Relaxed structures from a DFT study of Ni on Si's site at the Lomer edge dislocation in Si (Fd-3m)

They can include metastable forms and reference structures, such as a clean host or a free molecule. Learned potentials proposed many of the starting structures, and made any amorphous part.

The defect in the dipole's cell (NiSi559, charge +2, net moment 1.7 μB), relaxed in r2SCAN:
560
Lattice="19.118 -19.3038 -1.9265 19.1181 19.3038 1.9234 0 0 15.3992" pbc="T T T"
Si 29.314 -4.546 -0.23
Si 26.638 -0.571 -0.056
Si 31.997 -0.571 -0.054
Si 19.208 -17.252 -0.001
Si 21.218 -15.866 -0.003
Si 17.391 -15.845 -0.002
Si 15.9 -11.687 -0.004
Si 19.634 -11.741 -0.003
Si 23.471 -11.732 -0.002
Si 12.129 -11.565 -0.002
Si 25.447 -10.368 -0.002
Si 10.196 -10.298 -0.001
Si 14.055 -10.298 -0.003
Si 17.787 -10.321 -0.005
Si 21.553 -10.344 -0.004
Si 8.272 -6.475 0.001
Si 12.112 -6.475 -0.001
Si 15.822 -6.31 -0.003
Si 19.527 -6.19 -0.005
Si 23.396 -6.161 -0.005
Si 27.36 -6.014 -0.036
Si 31.267 -6.015 -0.033
Si 10.193 -5.238 0
Si 6.488 -5.022 0.001
Si 13.898 -5.021 -0.002
Si 17.578 -4.809 -0.004
Si 21.394 -4.801 -0.006
Si 25.283 -4.73 -0.024
Si 33.344 -4.732 -0.021
Si 9.002 -1.242 -0.001
Si 11.382 -1.243 0
Si 5.42 -0.761 0.001
Si 14.964 -0.761 -0.002
Si 1.555 -0.705 0.002
Si 18.834 -0.705 -0.003
Si 22.71 -0.663 -0.006
Si 35.919 -0.663 -0.004
Si 29.316 -3.091 1.799
Si 18.845 -18.594 1.922
Si 17.588 -14.492 1.923
Si 21.401 -14.497 1.923
Si 19.535 -13.108 1.922
Si 23.398 -13.132 1.923
Si 15.827 -13.001 1.92
Si 10.193 -9.018 1.925
Si 14.052 -9.014 1.923
Si 17.787 -8.984 1.92
Si 21.555 -8.952 1.921
Si 25.455 -8.923 1.915
Si 29.314 -8.912 1.914
Si 8.26 -7.75 1.926
Si 12.128 -7.75 1.924
Si 15.898 -7.623 1.922
Si 19.631 -7.559 1.92
Si 23.471 -7.563 1.918
Si 27.381 -7.465 1.902
Si 10.191 -3.993 1.925
Si 6.585 -3.721 1.926
Si 13.798 -3.72 1.923
Si 17.379 -3.453 1.92
Si 21.212 -3.43 1.918
Si 25.168 -3.341 1.908
Si 33.462 -3.344 1.912
Si 8.504 -2.475 1.924
Si 11.879 -2.475 1.925
Si 4.988 -2.093 1.925
Si 15.397 -2.091 1.923
Si 19.199 -2.047 1.922
Si 23.063 -2.017 1.917
Si 35.566 -2.018 1.918
Si 27.059 -1.884 1.887
Si 31.572 -1.885 1.887
Si 7.943 1.9 1.925
Si 12.443 1.9 1.925
Si 3.947 2.024 1.925
Si 16.441 2.023 1.925
Si 20.301 2.05 1.924
Si 24.101 2.089 1.92
Si 34.532 2.092 1.92
Si 27.629 2.454 1.907
Si 31.005 2.454 1.908
Si 10.193 3.118 1.925
Si 6.048 3.349 1.924
Si 14.339 3.347 1.926
Si 18.29 3.436 1.927
Si 22.123 3.455 1.928
Si 25.713 3.708 1.922
Si 32.921 3.709 1.917
Si 29.317 3.974 1.915
Si 8.259 7.489 1.924
Si 12.13 7.488 1.925
Si 16.036 7.569 1.927
Si 19.875 7.56 1.927
Si 23.608 7.615 1.925
Si 27.378 7.739 1.923
Si 10.195 8.932 1.922
Si 14.06 8.935 1.926
Si 17.954 8.956 1.927
Si 21.721 8.98 1.927
Si 25.455 9.005 1.925
Si 23.681 12.993 1.926
Si 16.112 13.14 1.924
Si 19.978 13.111 1.927
Si 18.114 14.501 1.924
Si 21.927 14.492 1.925
Si 19.203 -17.254 3.848
Si 21.216 -15.868 3.847
Si 17.385 -15.85 3.846
Si 15.9 -11.688 3.846
Si 19.635 -11.74 3.846
Si 23.476 -11.725 3.846
Si 12.128 -11.568 3.848
Si 25.454 -10.355 3.845
Si 14.053 -10.3 3.847
Si 17.787 -10.322 3.845
Si 21.555 -10.342 3.846
Si 12.113 -6.474 3.848
Si 15.825 -6.309 3.846
Si 19.532 -6.189 3.844
Si 23.401 -6.161 3.843
Si 27.356 -6.025 3.832
Si 31.273 -6.027 3.834
Si 10.193 -5.238 3.849
Si 13.899 -5.021 3.848
Si 17.582 -4.809 3.846
Si 21.4 -4.8 3.844
Si 25.293 -4.731 3.838
Si 33.336 -4.734 3.842
Si 29.315 -4.563 3.792
Si 9.001 -1.242 3.849
Si 14.967 -0.761 3.848
Si 18.84 -0.707 3.847
Si 22.722 -0.67 3.844
Si 35.906 -0.67 3.846
Si 26.671 -0.557 3.834
Si 31.959 -0.557 3.835
Si 7.547 0.55 3.849
Si 12.837 0.55 3.85
Si 3.605 0.671 3.849
Si 16.782 0.671 3.85
Si 20.664 0.709 3.849
Si 24.54 0.76 3.845
Si 34.091 0.761 3.842
Si 28.125 1.237 3.842
Si 30.507 1.237 3.843
Si 10.194 4.579 3.85
Si 6.174 4.746 3.849
Si 25.608 5.01 3.846
Si 33.021 5.011 3.843
Si 29.315 5.221 3.842
Si 8.233 6.044 3.849
Si 27.396 6.462 3.847
Si 31.235 6.462 3.845
Si 14.055 10.379 3.844
Si 16.038 11.738 3.848
Si 12.13 11.837 3.83
Si 18.295 15.872 3.849
Si 20.308 17.256 3.848
Si 8.271 -6.474 3.85
Si 6.487 -5.022 3.851
Si 11.382 -1.242 3.85
Si 5.416 -0.762 3.851
Si 1.547 -0.708 3.851
Si 14.214 4.744 3.851
Si 18.106 4.805 3.852
Si 21.922 4.809 3.851
Si 12.154 6.043 3.85
Si 16.108 6.169 3.852
Si 19.975 6.192 3.852
Si 23.684 6.301 3.85
Si 17.953 10.349 3.851
Si 21.721 10.317 3.852
Si 25.453 10.289 3.85
Si 19.877 11.742 3.851
Si 23.609 11.68 3.851
Si 22.123 15.848 3.851
Si 18.845 -18.595 5.773
Si 17.588 -14.492 5.769
Si 21.403 -14.495 5.77
Si 19.535 -13.109 5.769
Si 23.401 -13.129 5.771
Si 15.827 -13.001 5.771
Si 10.193 -9.017 5.774
Si 14.052 -9.014 5.771
Si 17.788 -8.984 5.769
Si 21.557 -8.95 5.77
Si 25.457 -8.92 5.771
Si 29.314 -8.914 5.772
Si 8.26 -7.75 5.775
Si 12.128 -7.749 5.773
Si 15.899 -7.622 5.771
Si 19.632 -7.558 5.77
Si 23.474 -7.56 5.771
Si 27.383 -7.464 5.771
Si 10.191 -3.993 5.774
Si 6.584 -3.721 5.776
Si 13.799 -3.72 5.772
Si 17.381 -3.454 5.77
Si 21.215 -3.431 5.77
Si 25.168 -3.343 5.77
Si 33.461 -3.344 5.774
Si 29.316 -3.108 5.772
Si 8.504 -2.476 5.774
Si 11.88 -2.475 5.775
Si 4.987 -2.094 5.775
Si 15.398 -2.092 5.773
Si 19.201 -2.048 5.773
Si 23.064 -2.018 5.771
Si 35.564 -2.019 5.773
Si 27.064 -1.893 5.771
Si 31.567 -1.893 5.773
Si 7.942 1.9 5.774
Si 12.443 1.9 5.774
Si 3.944 2.023 5.774
Si 16.443 2.022 5.774
Si 20.305 2.048 5.773
Si 24.109 2.085 5.773
Si 34.521 2.087 5.771
Si 27.628 2.465 5.771
Si 31.003 2.465 5.772
Si 10.192 3.119 5.775
Si 6.047 3.349 5.774
Si 14.339 3.347 5.776
Si 18.292 3.434 5.776
Si 22.127 3.452 5.776
Si 25.711 3.713 5.774
Si 32.921 3.714 5.77
Si 29.316 3.984 5.772
Si 8.261 7.495 5.772
Si 12.129 7.494 5.773
Si 16.032 7.576 5.775
Si 19.873 7.561 5.776
Si 23.609 7.614 5.776
Si 27.38 7.735 5.773
Si 10.195 8.942 5.77
Si 14.054 8.946 5.773
Si 17.953 8.958 5.776
Si 21.722 8.98 5.777
Si 25.456 9.003 5.775
Si 29.314 9.005 5.773
Si 23.679 12.994 5.776
Si 16.109 13.14 5.773
Si 19.975 13.111 5.776
Si 18.109 14.502 5.774
Si 21.924 14.492 5.775
Si 19.207 -17.252 7.697
Si 21.218 -15.866 7.694
Si 17.39 -15.845 7.694
Si 15.901 -11.687 7.695
Si 19.635 -11.741 7.694
Si 23.475 -11.726 7.696
Si 12.129 -11.565 7.698
Si 25.454 -10.356 7.698
Si 10.196 -10.298 7.699
Si 14.055 -10.299 7.696
Si 17.788 -10.321 7.694
Si 21.555 -10.343 7.695
Si 8.271 -6.475 7.699
Si 12.113 -6.474 7.698
Si 15.825 -6.309 7.695
Si 19.532 -6.19 7.695
Si 23.401 -6.161 7.698
Si 27.356 -6.026 7.711
Si 31.273 -6.027 7.712
Si 10.193 -5.238 7.699
Si 6.487 -5.022 7.7
Si 13.899 -5.021 7.697
Si 17.582 -4.81 7.696
Si 21.4 -4.8 7.697
Si 25.293 -4.732 7.703
Si 33.336 -4.734 7.705
Si 9.001 -1.242 7.699
Si 11.382 -1.243 7.699
Si 5.416 -0.762 7.7
Si 14.967 -0.761 7.697
Si 1.547 -0.708 7.701
Si 18.84 -0.707 7.697
Si 22.722 -0.67 7.698
Si 35.905 -0.671 7.7
Si 26.671 -0.556 7.708
Si 31.959 -0.557 7.711
Si 12.837 0.55 7.699
Si 7.547 0.55 7.699
Si 3.605 0.671 7.699
Si 16.782 0.67 7.699
Si 20.664 0.708 7.699
Si 24.54 0.76 7.702
Si 34.091 0.761 7.7
Si 28.125 1.237 7.701
Si 30.506 1.237 7.701
Si 10.194 4.582 7.699
Si 6.175 4.748 7.698
Si 14.213 4.746 7.699
Si 18.104 4.807 7.7
Si 21.921 4.809 7.699
Si 25.608 5.009 7.702
Si 33.021 5.01 7.698
Si 29.314 5.221 7.702
Si 8.234 6.048 7.698
Si 12.153 6.047 7.699
Si 16.105 6.172 7.7
Si 19.974 6.192 7.7
Si 23.684 6.301 7.702
Si 27.396 6.462 7.7
Si 31.235 6.462 7.698
Si 21.719 10.318 7.701
Si 25.453 10.289 7.699
Si 14.053 10.381 7.7
Si 17.951 10.35 7.7
Si 16.035 11.741 7.7
Si 19.875 11.743 7.701
Si 23.608 11.68 7.7
Si 12.126 11.838 7.699
Si 22.122 15.847 7.701
Si 18.293 15.871 7.701
Si 20.306 17.255 7.699
Si 29.315 -4.563 7.752
Si 18.853 -18.592 9.621
Si 17.589 -14.491 9.62
Si 21.402 -14.496 9.619
Si 19.535 -13.108 9.619
Si 23.399 -13.132 9.619
Si 15.828 -13 9.62
Si 10.193 -9.017 9.623
Si 14.052 -9.014 9.621
Si 17.787 -8.984 9.619
Si 21.555 -8.953 9.62
Si 25.454 -8.923 9.627
Si 29.314 -8.913 9.63
Si 8.26 -7.75 9.624
Si 12.128 -7.749 9.623
Si 15.899 -7.622 9.62
Si 19.631 -7.559 9.62
Si 23.47 -7.564 9.623
Si 27.38 -7.466 9.641
Si 10.191 -3.993 9.624
Si 6.585 -3.721 9.625
Si 13.798 -3.721 9.621
Si 17.379 -3.454 9.62
Si 21.212 -3.43 9.621
Si 25.168 -3.341 9.632
Si 33.462 -3.344 9.636
Si 8.504 -2.475 9.623
Si 11.879 -2.476 9.624
Si 4.988 -2.093 9.625
Si 15.397 -2.091 9.623
Si 19.199 -2.047 9.623
Si 23.063 -2.017 9.626
Si 35.566 -2.018 9.627
Si 7.943 1.9 9.623
Si 12.443 1.9 9.623
Si 3.947 2.024 9.623
Si 16.441 2.023 9.623
Si 20.301 2.05 9.622
Si 24.1 2.089 9.625
Si 34.531 2.091 9.624
Si 27.628 2.454 9.636
Si 31.004 2.455 9.637
Si 10.193 3.119 9.623
Si 6.048 3.349 9.622
Si 14.339 3.347 9.624
Si 18.29 3.435 9.624
Si 22.123 3.456 9.624
Si 25.712 3.708 9.627
Si 32.921 3.709 9.622
Si 29.317 3.974 9.629
Si 8.26 7.495 9.624
Si 12.129 7.494 9.625
Si 16.032 7.576 9.625
Si 19.873 7.56 9.624
Si 23.607 7.615 9.625
Si 27.378 7.739 9.623
Si 10.195 8.942 9.627
Si 14.053 8.947 9.626
Si 17.953 8.958 9.625
Si 21.721 8.98 9.626
Si 25.454 9.005 9.624
Si 23.679 12.994 9.625
Si 16.109 13.14 9.627
Si 19.975 13.111 9.626
Si 18.109 14.502 9.627
Si 21.924 14.491 9.625
Si 29.316 -3.091 9.745
Si 27.058 -1.883 9.656
Si 31.572 -1.885 9.658
Si 19.208 -17.251 11.547
Si 21.219 -15.866 11.545
Si 17.391 -15.844 11.545
Si 15.9 -11.686 11.545
Si 19.634 -11.741 11.545
Si 23.471 -11.732 11.544
Si 12.129 -11.564 11.547
Si 25.447 -10.368 11.545
Si 10.196 -10.297 11.549
Si 14.055 -10.298 11.546
Si 17.787 -10.321 11.544
Si 21.554 -10.344 11.545
Si 8.271 -6.475 11.549
Si 12.112 -6.475 11.547
Si 15.822 -6.309 11.545
Si 19.527 -6.19 11.544
Si 23.396 -6.162 11.546
Si 10.192 -5.238 11.549
Si 6.488 -5.022 11.55
Si 13.898 -5.021 11.547
Si 17.578 -4.809 11.546
Si 21.394 -4.801 11.547
Si 9.002 -1.242 11.548
Si 11.382 -1.243 11.549
Si 5.42 -0.761 11.549
Si 14.964 -0.761 11.546
Si 1.554 -0.705 11.55
Si 18.833 -0.705 11.546
Si 22.709 -0.663 11.548
Si 35.918 -0.663 11.55
Si 7.549 0.551 11.548
Si 12.836 0.551 11.548
Si 3.61 0.673 11.548
Si 16.778 0.672 11.548
Si 20.656 0.711 11.548
Si 34.1 0.766 11.547
Si 10.194 4.579 11.548
Si 6.174 4.746 11.547
Si 14.213 4.744 11.549
Si 18.105 4.805 11.548
Si 21.92 4.81 11.549
Si 33.022 5.011 11.546
Si 29.314 5.227 11.548
Si 8.233 6.044 11.547
Si 12.154 6.043 11.548
Si 16.107 6.169 11.548
Si 19.973 6.193 11.55
Si 27.394 6.464 11.548
Si 31.237 6.464 11.546
Si 25.453 10.289 11.549
Si 23.608 11.68 11.55
Si 20.308 17.256 11.549
Si 27.36 -6.015 11.578
Si 31.266 -6.015 11.58
Si 25.282 -4.731 11.565
Si 33.344 -4.732 11.569
Si 26.636 -0.57 11.597
Si 31.995 -0.571 11.6
Si 24.531 0.764 11.55
Si 28.121 1.207 11.556
Si 30.511 1.207 11.557
Si 25.607 5.01 11.551
Si 23.683 6.302 11.551
Si 17.953 10.348 11.55
Si 21.72 10.318 11.551
Si 14.055 10.379 11.556
Si 16.038 11.738 11.553
Si 19.876 11.742 11.551
Si 12.129 11.838 11.569
Si 22.123 15.848 11.55
Si 18.295 15.872 11.553
Si 29.312 -4.547 11.774
Si 18.853 -18.592 13.472
Si 17.589 -14.491 13.471
Si 21.402 -14.497 13.471
Si 19.535 -13.108 13.47
Si 23.398 -13.133 13.471
Si 15.828 -13 13.469
Si 10.193 -9.017 13.473
Si 14.052 -9.013 13.471
Si 17.786 -8.984 13.469
Si 21.552 -8.953 13.47
Si 25.443 -8.941 13.471
Si 29.313 -8.921 13.472
Si 8.26 -7.749 13.475
Si 12.128 -7.749 13.473
Si 15.898 -7.622 13.471
Si 19.629 -7.558 13.47
Si 23.468 -7.566 13.47
Si 27.361 -7.495 13.471
Si 10.192 -3.994 13.474
Si 6.59 -3.722 13.476
Si 13.795 -3.721 13.472
Si 17.369 -3.454 13.47
Si 21.187 -3.429 13.469
Si 25.12 -3.307 13.469
Si 33.512 -3.308 13.474
Ni 29.319 -2.97 13.471
Si 8.507 -2.475 13.473
Si 11.878 -2.475 13.474
Si 4.996 -2.092 13.475
Si 15.391 -2.091 13.472
Si 19.184 -2.047 13.472
Si 23.028 -2.019 13.471
Si 27.081 -1.988 13.47
Si 31.555 -1.987 13.473
Si 35.603 -2.021 13.472
Si 7.944 1.9 13.473
Si 12.442 1.9 13.473
Si 3.947 2.024 13.473
Si 16.44 2.023 13.473
Si 20.3 2.051 13.472
Si 24.096 2.092 13.472
Si 34.534 2.093 13.471
Si 27.633 2.459 13.471
Si 30.999 2.461 13.472
Si 10.193 3.118 13.473
Si 6.048 3.349 13.472
Si 14.339 3.347 13.474
Si 18.289 3.436 13.475
Si 22.121 3.458 13.475
Si 25.713 3.706 13.474
Si 32.92 3.708 13.469
Si 29.316 3.983 13.472
Si 8.259 7.489 13.473
Si 12.13 7.488 13.474
Si 16.036 7.569 13.473
Si 19.874 7.56 13.475
Si 23.607 7.616 13.475
Si 27.378 7.739 13.473
Si 10.195 8.932 13.476
Si 14.06 8.935 13.473
Si 17.954 8.956 13.475
Si 21.721 8.981 13.476
Si 25.454 9.005 13.474
Si 23.681 12.993 13.475
Si 16.111 13.14 13.477
Si 19.978 13.111 13.476
Si 18.113 14.501 13.478
Si 21.927 14.492 13.475
Si 7.549 0.551 15.399
Si 12.836 0.551 15.399
Si 3.61 0.673 15.399
Si 16.778 0.672 15.399
Si 20.657 0.711 15.399
Si 24.532 0.764 15.395
Si 34.101 0.766 15.395
Si 28.122 1.207 15.386
Si 30.512 1.207 15.387
Si 10.194 4.578 15.399
Si 6.174 4.745 15.398
Si 14.214 4.743 15.4
Si 18.105 4.805 15.4
Si 21.92 4.81 15.4
Si 25.607 5.01 15.397
Si 33.022 5.011 15.393
Si 29.315 5.227 15.395
Si 8.233 6.042 15.398
Si 12.155 6.041 15.399
Si 16.108 6.168 15.4
Si 19.974 6.193 15.401
Si 23.684 6.302 15.4
Si 27.394 6.464 15.398
Si 31.237 6.465 15.396
Si 17.955 10.347 15.401
Si 21.721 10.318 15.401
Si 25.453 10.29 15.399
Si 14.065 10.362 15.399
Si 16.04 11.735 15.4
Si 19.877 11.743 15.401
Si 23.608 11.681 15.4
Si 12.147 11.809 15.399
Si 22.136 15.847 15.4
Si 18.323 15.873 15.401
Si 20.326 17.257 15.398
